Relaxed structures: Fm-3m Au(100) on Im-3 IrP3(100)

8 cells of Au(100) on 1 of IrP3(100), with [010] along [001]; the film is strained by −2.5% and −2.5% in the plane and +3.8% along its normal. The learned potential PET-MAD placed the film on the substrate, for up to three pairs of terminations. DFT then relaxed up to 6 Å on each side of the interface, with the rest of the substrate held and the rest of the film rigid, and the same atoms of each slab alone.

The interface (Au48Ir24P72), relaxed in r2SCAN+rVV10:
144
Lattice="8.0195 0 0 0 8.0195 0 0 0 50.4" pbc="T T F"
P 8.014 2.872 7.424
P 8.017 5.144 7.418
P 2.932 0 8.086
P 5.08 0.001 8.085
P 4.004 2.99 8.334
P 4.005 5.03 8.338
Ir 1.95 2.015 8.857
Ir 6.06 2.014 8.859
Ir 1.949 6.005 8.857
Ir 6.061 6.006 8.859
P 8.017 1.093 9.693
P 1.126 4.01 9.727
P 6.882 4.009 9.727
P 8.016 6.927 9.689
P 2.884 1.181 10.799
P 5.126 1.181 10.801
P 2.885 6.838 10.8
P 5.126 6.838 10.802
P 0.001 1.115 12.017
P 1.169 4.01 11.951
P 6.849 4.011 11.951
P 0 6.907 12.018
Ir 2.005 2.005 12.821
Ir 6.015 2.005 12.821
Ir 2.005 6.015 12.821
Ir 6.015 6.015 12.821
P 2.841 0 13.711
P 5.178 0 13.711
P 4.01 2.895 13.658
P 4.01 5.125 13.658
P 1.115 2.841 14.826
P 6.904 2.841 14.826
P 1.115 5.178 14.826
P 6.904 5.178 14.826
P 2.841 0 15.941
P 5.178 0 15.941
P 4.01 2.895 15.995
P 4.01 5.125 15.995
Ir 2.005 2.005 16.831
Ir 6.015 2.005 16.831
Ir 2.005 6.015 16.831
Ir 6.015 6.015 16.831
P 0 1.115 17.667
P 1.169 4.01 17.721
P 6.851 4.01 17.721
P 0 6.904 17.667
P 2.895 1.169 18.836
P 5.125 1.169 18.836
P 2.895 6.851 18.836
P 5.125 6.851 18.836
P 0 1.115 20.004
P 1.169 4.01 19.951
P 6.851 4.01 19.951
P 0 6.904 20.004
Ir 2.005 2.005 20.841
Ir 6.015 2.005 20.841
Ir 2.005 6.015 20.841
Ir 6.015 6.015 20.841
P 2.841 0 21.73
P 5.178 0 21.73
P 4.01 2.895 21.677
P 4.01 5.125 21.677
P 1.115 2.841 22.845
P 6.904 2.841 22.845
P 1.115 5.178 22.845
P 6.904 5.178 22.845
P 2.841 0 23.961
P 5.178 0 23.961
P 4.01 2.895 24.014
P 4.01 5.125 24.014
Ir 2.005 2.005 24.85
Ir 6.015 2.005 24.85
Ir 2.005 6.015 24.85
Ir 6.015 6.015 24.85
P 0 1.112 25.644
P 0 6.908 25.643
P 1.165 4.01 25.714
P 6.854 4.01 25.715
P 2.893 1.175 26.892
P 5.126 1.175 26.892
P 2.893 6.845 26.892
P 5.126 6.844 26.892
P 8.018 1.106 27.943
P 1.168 4.01 27.932
P 6.851 4.01 27.933
P 8.017 6.914 27.944
Ir 1.948 2.01 28.826
Ir 6.068 2.01 28.825
Ir 1.947 6.01 28.825
Ir 6.067 6.01 28.826
P 4.009 2.907 29.659
P 4.008 5.114 29.659
P 2.799 0 29.859
P 5.214 0.001 29.861
P 0.004 2.848 30.276
P 0.004 5.174 30.276
Au 3.98 2.262 32.036
Au 3.981 5.765 32.035
Au 2.168 0.003 32.152
Au 5.799 0.004 32.162
Au 7.987 1.888 32.413
Au 7.986 6.14 32.412
Au 1.88 4.014 32.534
Au 6.071 4.014 32.536
Au 3.978 0.005 34.44
Au 7.986 0.004 34.446
Au 2.015 1.953 34.476
Au 5.939 1.953 34.479
Au 3.974 4.014 34.51
Au 2.015 6.076 34.477
Au 5.939 6.075 34.479
Au 7.985 4.014 34.66
Au 1.981 0.005 36.66
Au 5.969 0.006 36.663
Au 3.975 2.01 36.677
Au 7.986 1.987 36.685
Au 1.982 4.016 36.687
Au 5.966 4.015 36.685
Au 3.975 6.021 36.677
Au 7.985 6.044 36.685
Au 3.975 0.005 38.844
Au 7.984 0.005 38.844
Au 1.97 2.01 38.844
Au 5.98 2.01 38.844
Au 3.975 4.015 38.844
Au 7.984 4.015 38.844
Au 1.97 6.02 38.844
Au 5.98 6.02 38.844
Au 1.966 0 40.993
Au 5.976 0 40.993
Au 3.971 2.005 40.993
Au 7.981 2.005 40.993
Au 1.966 4.01 40.993
Au 5.976 4.01 40.993
Au 3.971 6.015 40.993
Au 7.981 6.015 40.993
Au 3.972 0.001 43.133
Au 7.982 0.001 43.133
Au 1.967 2.006 43.133
Au 5.977 2.006 43.133
Au 3.972 4.01 43.133
Au 7.982 4.01 43.133
Au 1.967 6.015 43.133
Au 5.977 6.015 43.133

The strained slab of Fm-3m Au(100) alone (Au48), relaxed in r2SCAN+rVV10:
48
Lattice="8.0195 0 0 0 8.0195 0 0 0 24" pbc="T T F"
Au 1.967 0.005 6.68
Au 5.977 0.005 6.68
Au 3.972 2.01 6.68
Au 7.982 2.01 6.68
Au 1.967 4.015 6.68
Au 5.977 4.015 6.68
Au 3.972 6.019 6.68
Au 7.982 6.019 6.68
Au 3.971 0.005 8.788
Au 7.981 0.005 8.788
Au 1.967 2.01 8.788
Au 5.976 2.01 8.788
Au 3.971 4.015 8.788
Au 7.981 4.015 8.788
Au 1.967 6.02 8.788
Au 5.976 6.02 8.788
Au 1.967 0.006 10.935
Au 5.977 0.006 10.935
Au 3.972 2.011 10.935
Au 7.982 2.011 10.935
Au 1.967 4.016 10.935
Au 5.977 4.016 10.935
Au 3.972 6.02 10.935
Au 7.982 6.02 10.935
Au 3.975 0.007 13.065
Au 7.985 0.007 13.065
Au 1.97 2.012 13.065
Au 5.98 2.012 13.065
Au 3.975 4.017 13.065
Au 7.985 4.017 13.065
Au 1.97 6.022 13.065
Au 5.98 6.022 13.065
Au 1.966 0.003 15.214
Au 5.976 0.003 15.214
Au 3.971 2.007 15.214
Au 7.981 2.007 15.214
Au 1.966 4.012 15.214
Au 5.976 4.012 15.214
Au 3.971 6.017 15.214
Au 7.981 6.017 15.214
Au 3.972 0.003 17.355
Au 7.982 0.003 17.355
Au 1.967 2.008 17.355
Au 5.977 2.008 17.355
Au 3.972 4.012 17.355
Au 7.982 4.012 17.355
Au 1.967 6.017 17.355
Au 5.977 6.017 17.355
